Relaxed structures: amorphous Fe70P24Ta6

A learned potential made each cell by melting and quenching, and DFT then relaxed it at 0 K.

A cell of the glass, with its volume free (Fe70P24Ta6), relaxed in r2SCAN:
100
Lattice="10.6646 0 0 0 10.6646 0 0 0 10.6646" pbc="T T T"
Fe 8.186 8.063 0.208
P 4.929 4.526 0.418
Fe 10.495 0.921 0.497
P 10.657 7.514 0.66
Fe 7.388 1.196 0.867
Fe 3.977 6.702 1.029
Ta 1.553 5.412 1.127
Fe 6.626 5.884 1.148
P 3.961 10.305 1.22
Ta 4.917 2.076 1.279
P 8.885 2.697 1.271
Fe 5.993 8.327 1.414
Fe 2.299 1.069 1.524
Fe 1.91 8.588 1.462
Fe 0.357 2.995 1.839
Fe 8.973 5.183 1.828
P 7.708 9.907 1.787
P 2.716 3.165 2.026
Fe 6.921 3.626 2.046
Fe 9.821 9.186 1.981
P 0.881 10.534 2.545
Fe 9.458 0.908 2.71
Fe 4.467 4.603 2.702
Fe 10.647 6.892 2.733
Fe 5.679 10.459 2.718
Fe 3.901 8.55 2.838
P 5.478 6.743 2.898
Fe 7.855 7.302 2.96
Fe 7.285 1.494 3.283
P 0.209 4.764 3.286
Fe 2.813 6.498 3.29
Fe 9.07 3.34 3.586
P 5.669 2.899 3.845
Fe 1.359 8.524 3.833
Fe 3.709 1.835 3.925
Fe 1.016 1.832 3.969
Fe 2.262 4.076 3.993
Fe 6.922 5.037 3.998
P 9.611 8.2 4.197
Fe 7.992 9.849 4.179
Fe 5.96 8.533 4.44
P 4.205 10.107 4.42
Fe 10.419 10.314 4.51
Fe 9.159 5.823 4.604
Fe 4.998 6.352 4.95
Fe 0.965 6.207 4.953
Fe 5.914 0.744 5.234
Fe 8.97 1.516 5.235
Fe 4.491 3.98 5.447
Fe 0.281 3.746 5.48
P 2.939 5.604 5.638
Ta 3.235 8.174 5.789
P 2.509 2.582 5.87
Fe 6.842 2.833 5.886
P 8.763 3.912 5.938
P 1.35 9.843 5.865
Fe 3.172 0.41 6.029
Fe 8.295 7.736 6.071
Fe 0.143 8.014 6.087
P 7.041 9.673 6.336
Fe 0.683 1.286 6.45
Fe 7.045 5.516 6.386
Fe 9.913 5.72 6.972
Fe 5.923 7.711 6.956
Ta 9.546 10.197 7.101
Fe 4.722 1.894 7.236
Fe 4.467 5.909 7.314
Fe 7.213 0.93 7.524
P 5.624 3.96 7.487
Fe 1.685 6.396 7.498
Fe 9.252 2.212 7.585
Fe 3.007 4.009 7.701
Fe 0.704 3.311 7.856
Ta 4.919 10.009 7.863
P 9.825 7.889 8.037
Fe 2.528 1.374 8.121
Fe 1.942 9.488 8.069
Fe 8.376 4.308 8.277
P 3.666 7.781 8.259
Fe 7.884 6.766 8.388
Fe 7.607 9.103 8.599
P 0.248 0.983 8.854
Fe 6.094 5.289 9.176
P 1.303 4.96 9.304
Fe 4.575 3.11 9.4
Fe 8.582 0.631 9.546
P 6.155 1.431 9.489
Fe 10.21 6.297 9.529
Fe 3.483 5.644 9.598
Fe 5.785 7.643 9.557
Fe 3.979 0.711 9.803
Fe 1.753 7.542 9.79
Fe 10.279 9.311 9.839
Fe 9.971 3.789 10.169
Fe 1.84 10.43 10.231
Ta 2.057 2.744 10.25
P 8.213 5.552 10.255
Fe 3.816 8.787 10.269
Fe 7.198 3.386 10.357
Fe 6.134 10.057 10.528

A cell of the glass, with its volume free (Fe70P24Ta6), relaxed in r2SCAN:
100
Lattice="10.6692 0 0 0 10.6692 0 0 0 10.6692" pbc="T T T"
Ta 2.864 2.125 0.257
Fe 0.375 1.679 0.37
Fe 8.031 7.02 0.624
P 4.183 6.876 0.684
Fe 8.319 9.573 0.742
Fe 3.516 9.279 0.913
P 1.513 10.448 0.878
P 10.232 5.642 1.112
Fe 6.668 0.731 1.167
Fe 5.262 2.845 1.267
Fe 9.165 3.85 1.341
Fe 8.94 1.328 1.373
Fe 1.83 6.19 1.367
Fe 10.402 7.756 1.671
P 4.426 0.618 1.767
P 7.068 4.374 1.752
Fe 1.433 3.752 1.867
Fe 3.854 4.779 1.854
Fe 6.073 6.37 2.268
Ta 5.941 9.059 2.354
Fe 10.223 10.111 2.379
Fe 1.679 8.895 2.57
Fe 1.201 1.267 2.667
P 8.491 8.462 2.687
Fe 8.526 6.067 2.814
Fe 3.595 7.343 2.768
Fe 3.345 2.581 2.955
P 10.17 2.959 2.994
Fe 7.768 0.008 3.263
Fe 7.699 2.624 3.373
Fe 0.074 5.16 3.416
Fe 5.594 3.801 3.5
P 1.612 6.787 3.62
Fe 3.628 9.914 3.57
Ta 5.496 1.261 3.928
P 4.625 5.688 3.983
Fe 2.613 4.767 4.065
Fe 10.422 7.876 4.138
Fe 9.739 1.225 4.202
Fe 5.271 7.703 4.394
P 2.701 1.203 4.562
Fe 1.002 10.33 4.616
Fe 6.941 5.442 4.668
Fe 7.688 7.788 4.685
Fe 1.075 2.938 4.781
Fe 9.203 9.733 4.89
P 9.258 5.97 4.978
Fe 2.483 8.326 5.065
Fe 9.129 3.67 5.181
Fe 6.242 9.811 5.2
Fe 7.877 1.118 5.798
Fe 3.9 2.748 5.764
Fe 6.65 3.225 5.885
Fe 1.078 6.409 5.989
Fe 3.602 10.523 6.138
Fe 3.816 6.269 6.187
P 4.602 8.459 6.29
P 5.589 1.15 6.437
P 10.104 1.929 6.41
P 2.375 4.368 6.351
Fe 9.508 7.713 6.472
P 5.886 5.253 6.645
Fe 1.677 1.396 6.697
P 7.881 9.357 6.688
P 1.407 9.661 6.716
Fe 6.541 7.415 6.841
Fe 8.249 5.469 7.036
Fe 0.237 4.034 7.056
Fe 9.981 10.415 7.318
Fe 2.849 8.197 7.578
Fe 4.239 4.293 7.736
Fe 8.577 2.928 7.827
Fe 5.517 9.792 7.888
Fe 4.054 1.397 8.123
P 10.289 6.046 8.064
Fe 2.049 5.852 8.208
Fe 0.481 8.211 8.165
Fe 2.369 3.064 8.411
Fe 6.587 1.66 8.476
Fe 0.237 1.834 8.646
Fe 6.584 4.28 8.562
Fe 4.606 6.675 8.7
Ta 8.427 8.536 8.883
Ta 2.047 10.585 9.012
P 6.956 6.606 9.099
P 3.992 8.955 9.386
Fe 8.832 0.722 9.496
P 4.863 3.024 9.593
Fe 8.65 5.147 9.585
P 6.886 10.331 9.716
P 9.362 2.882 10.036
Ta 0.672 4.363 9.954
Fe 2.201 7.54 10.036
Fe 10.496 7.041 10.071
Fe 4.783 0.322 10.185
Fe 3.241 4.905 10.206
Fe 10.451 9.665 10.256
Fe 7.196 2.92 10.505
Fe 5.894 8.217 10.483
Fe 5.813 5.325 10.657

A cell of the glass, with its volume free (Fe70P24Ta6), relaxed in r2SCAN:
100
Lattice="10.6588 0 0 0 10.6588 0 0 0 10.6588" pbc="T T T"
Fe 4.727 2.028 0.028
P 5.415 6.152 0.04
Fe 6.759 4.254 0.127
P 0.648 9.418 0.139
Fe 0.108 3.829 0.231
Fe 7.643 6.845 0.203
Fe 4.838 9.931 0.43
Fe 8.693 2.612 0.486
Fe 6.866 0.775 0.847
Fe 2.561 0.247 0.893
Fe 9.483 8.245 0.893
Fe 0.378 1.461 0.972
Fe 3.455 5.738 0.998
P 3.256 8.104 0.992
P 7.113 9.065 0.975
Fe 2.508 3.087 1.082
Fe 5.324 7.691 1.565
P 4.573 3.759 1.674
Fe 1.069 5.592 1.681
Fe 1.282 8.389 1.935
Fe 6.583 2.954 2.015
Fe 8.816 10.622 2.142
Fe 4.659 1.064 2.218
Ta 8.915 4.971 2.191
Fe 6.198 5.418 2.325
P 0.689 3.388 2.576
Fe 7.905 7.658 2.708
P 8.624 2.271 2.759
P 10.375 7.203 2.839
Fe 3.453 9.581 2.915
Fe 6.11 9.633 2.965
Fe 2.422 1.527 3.093
P 1.182 10.176 3.062
Fe 2.856 4.23 3.17
Ta 3.005 6.851 3.383
Fe 6.748 1.194 3.539
Fe 10.638 1.216 3.625
P 5.425 7.247 3.749
Fe 4.73 2.815 3.888
Fe 0.454 5.379 4.063
Fe 9.872 3.331 4.314
Fe 7.255 3.646 4.353
Fe 1.235 8.29 4.522
Fe 8.953 9.639 4.451
Fe 4.648 0.215 4.618
Fe 7.153 6.076 4.615
Fe 9.301 7.235 4.736
Fe 8.6 1.35 5.017
Fe 1.677 2.89 4.967
Fe 6.8 8.413 5.02
Fe 2.097 0.048 5.143
Ta 4.824 5.03 5.112
P 2.279 5.11 5.283
P 9.057 5.062 5.274
Fe 4.057 8.642 5.278
P 6.948 10.565 5.374
P 3.561 1.903 5.738
P 10.506 1.871 6.07
Ta 6.029 2.102 6.245
P 10.353 8.536 6.23
Fe 0.683 6.472 6.371
Fe 3.23 6.764 6.459
Fe 8.642 3.163 6.728
Fe 0.291 4.078 6.703
Fe 7.033 4.752 6.664
Fe 5.892 7.032 6.843
Fe 8.245 8.863 6.846
Fe 1.833 9.087 6.941
Fe 3.811 0.044 7.153
Fe 8.936 6.225 7.174
Fe 6.011 9.65 7.171
Fe 10.395 10.548 7.228
Fe 1.8 1.583 7.272
Fe 8.089 0.738 7.372
P 4.993 4.409 7.557
Fe 2.6 4.461 7.586
P 4.159 8.468 7.665
Fe 4.166 2.354 8.113
P 1.803 7.08 8.23
P 7.714 7.502 8.545
Fe 6.704 3.03 8.683
Fe 0.361 5.314 8.749
Ta 10.141 2.239 8.774
Fe 6.465 5.656 8.806
Fe 3.951 6.437 8.846
Ta 10.275 8.211 8.785
Fe 5.737 0.574 8.916
Fe 8.757 4.572 9.062
Fe 1.144 0.182 9.159
P 3.451 0.545 9.391
P 7.875 1.269 9.517
Fe 5.614 8.18 9.458
Fe 2.773 8.984 9.467
Fe 7.576 9.562 9.478
Fe 2.069 2.466 9.554
Fe 4.344 4.211 9.79
P 2.15 4.74 10.075
Fe 9.54 0.015 10.335
Fe 1.549 7.022 10.442
P 9.859 6.041 10.642

A cell of the glass, with its volume free (Fe70P24Ta6), relaxed in r2SCAN:
100
Lattice="10.6389 0 0 0 10.6389 0 0 0 10.6389" pbc="T T T"
Fe 9.144 2.41 0.208
Fe 3.858 8.364 0.353
Fe 7.058 3.875 0.474
Fe 1.27 9.127 0.585
P 7.789 10.441 0.727
Fe 10.597 6.534 0.838
Fe 7.915 6.554 0.781
Fe 2.385 2.728 0.889
Fe 2.537 6.271 0.896
P 0.686 0.786 1
Ta 5.314 5.933 1.164
Fe 6.486 8.689 1.553
P 4.255 1.553 1.708
Fe 9.167 8.626 1.741
Fe 6.686 1.651 1.757
Fe 9.667 4.425 1.884
Fe 9.322 0.627 2.046
P 1.343 4.486 1.971
Fe 4.569 10.004 2.026
P 2.598 8.852 2.217
Fe 2.413 0.465 2.407
Fe 5.102 3.476 2.485
P 8.649 2.534 2.707
P 9.215 6.492 2.671
Fe 0.4 2.25 2.814
Ta 7.319 4.702 2.948
Fe 1.39 7.063 2.896
Fe 4.245 7.552 2.91
Fe 3.232 5.166 3.048
Ta 0.308 9.828 3.222
Fe 7.503 10.308 3.183
Fe 2.746 2.806 3.542
Fe 7.186 7.432 3.523
P 5.251 5.779 3.86
P 5.501 9.213 3.898
Ta 4.801 1.014 4.144
Fe 0.717 5.016 4.154
Fe 9.799 7.624 4.409
Fe 2.992 9.281 4.449
Fe 7.067 2.306 4.45
Fe 9.27 3.599 4.588
Fe 1.78 0.75 4.715
Fe 9.47 1.088 4.713
Fe 4.963 3.685 4.938
P 8.802 9.475 4.937
P 1.209 7.817 5
P 0.799 2.726 5.074
Fe 3.149 6.608 5.09
Fe 6.999 5.534 5.29
P 9.246 5.726 5.342
Fe 5.48 7.58 5.444
Fe 2.686 4.174 5.547
Fe 6.715 9.95 5.628
Fe 0.24 9.659 5.843
Fe 3.365 1.851 6.171
Fe 4.412 10.024 6.401
Fe 6.032 1.563 6.546
P 6.686 3.702 6.453
Fe 0.082 4.283 6.469
Ta 8.087 7.631 6.687
Fe 8.557 2.317 6.813
Fe 0.095 6.794 6.794
Fe 0.435 1.354 6.915
P 2.214 10.543 6.888
Fe 2.049 8.372 6.971
Fe 8.568 10.562 7.032
P 4.019 7.503 7.156
Fe 5.614 5.719 7.281
Fe 8.422 4.987 7.384
Fe 2.781 5.636 7.389
Fe 1.819 3.204 7.664
Fe 4.483 3.448 7.685
P 6.451 10.331 7.905
Fe 5.964 8.209 7.968
Fe 10.118 8.889 8.011
P 0.813 5.187 8.371
Fe 4.695 0.983 8.541
P 9.695 1.031 8.62
Fe 9.86 3.391 8.62
Fe 6.999 3.385 8.698
Fe 3.696 9.287 8.727
Fe 9.551 6.517 9.012
Fe 1.348 10.154 9.006
Fe 7.106 6.099 9.181
P 3.054 2.303 9.288
Fe 4.31 6.634 9.294
Ta 1.676 7.346 9.259
Fe 7.903 8.824 9.331
Fe 7.515 1.115 9.382
P 5.309 4.634 9.597
Fe 0.89 1.882 9.69
Fe 2.998 4.612 9.693
P 5.973 7.812 10.226
P 10.107 8.326 10.216
P 8.934 4.738 10.292
Fe 5.643 10.215 10.301
Fe 9.787 10.466 10.379
Fe 5.042 2.549 10.477
Fe 0.641 4.417 10.457
Fe 3.116 0.354 10.564
